Relaxed crystal structures

Gd(NO3)(OH)2 (P21), relaxed in r2SCAN+rVV10:
{"group": "P2_1", "cell": {"a": 6.245, "b": 3.711, "c": 7.663, "beta": 97}, "sites": [["Gd", "2a", 0.2362, 0, 0.4059], ["N", "2a", 0.28, 0.3772, 0.0686], ["H", "2a", 0.0999, 0.9968, 0.7613], ["H", "2a", 0.3337, 0.4795, 0.6909], ["O", "2a", 0.0229, 0.0049, 0.6437], ["O", "2a", 0.1546, 0.115, 0.0773], ["O", "2a", 0.3138, 0.5116, 0.9295], ["O", "2a", 0.3742, 0.4974, 0.2146], ["O", "2a", 0.3766, 0.4942, 0.574]]}

GdO(OH) (Pmn21), relaxed in r2SCAN:
{"group": "Pmn2_1", "cell": {"a": 3.703, "b": 5.7, "c": 4.319}, "sites": [["Gd", "2a", 0, 0.6988, 0], ["O", "2a", 0, 0.0687, 0.2682], ["O", "2a", 0, 0.5463, 0.4996], ["H", "2a", 0, 0.1626, 0.0818]]}

Gd(OH)3 (Cmc21), relaxed in r2SCAN+rVV10:
{"group": "Cmc2_1", "cell": {"a": 3.496, "b": 9.509, "c": 7.242}, "sites": [["Gd", "4a", 0, 0.2552, 0], ["O", "4a", 0, 0.3509, 0.3148], ["O", "4a", 0, 0.3447, 0.6903], ["O", "4a", 0, 0.0677, 0.5103], ["H", "4a", 0, 0.446, 0.362], ["H", "4a", 0, 0.4435, 0.6609], ["H", "4a", 0, 0.054, 0.6429]]}

Gd(OH)3·H2O (Pmn21), relaxed in r2SCAN+rVV10:
{"group": "Pmn2_1", "cell": {"a": 3.658, "b": 6.096, "c": 7.138}, "sites": [["Gd", "2a", 0, 0.9732, 0], ["O", "2a", 0, 0.1478, 0.3016], ["O", "2a", 0, 0.1592, 0.6961], ["O", "2a", 0, 0.7414, 0.514], ["O", "2a", 0, 0.5602, 0.9531], ["H", "2a", 0, 0.3055, 0.3004], ["H", "2a", 0, 0.3161, 0.7118], ["H", "2a", 0, 0.7233, 0.6487], ["H", "4b", 0.211, 0.4577, 0.9729]]}
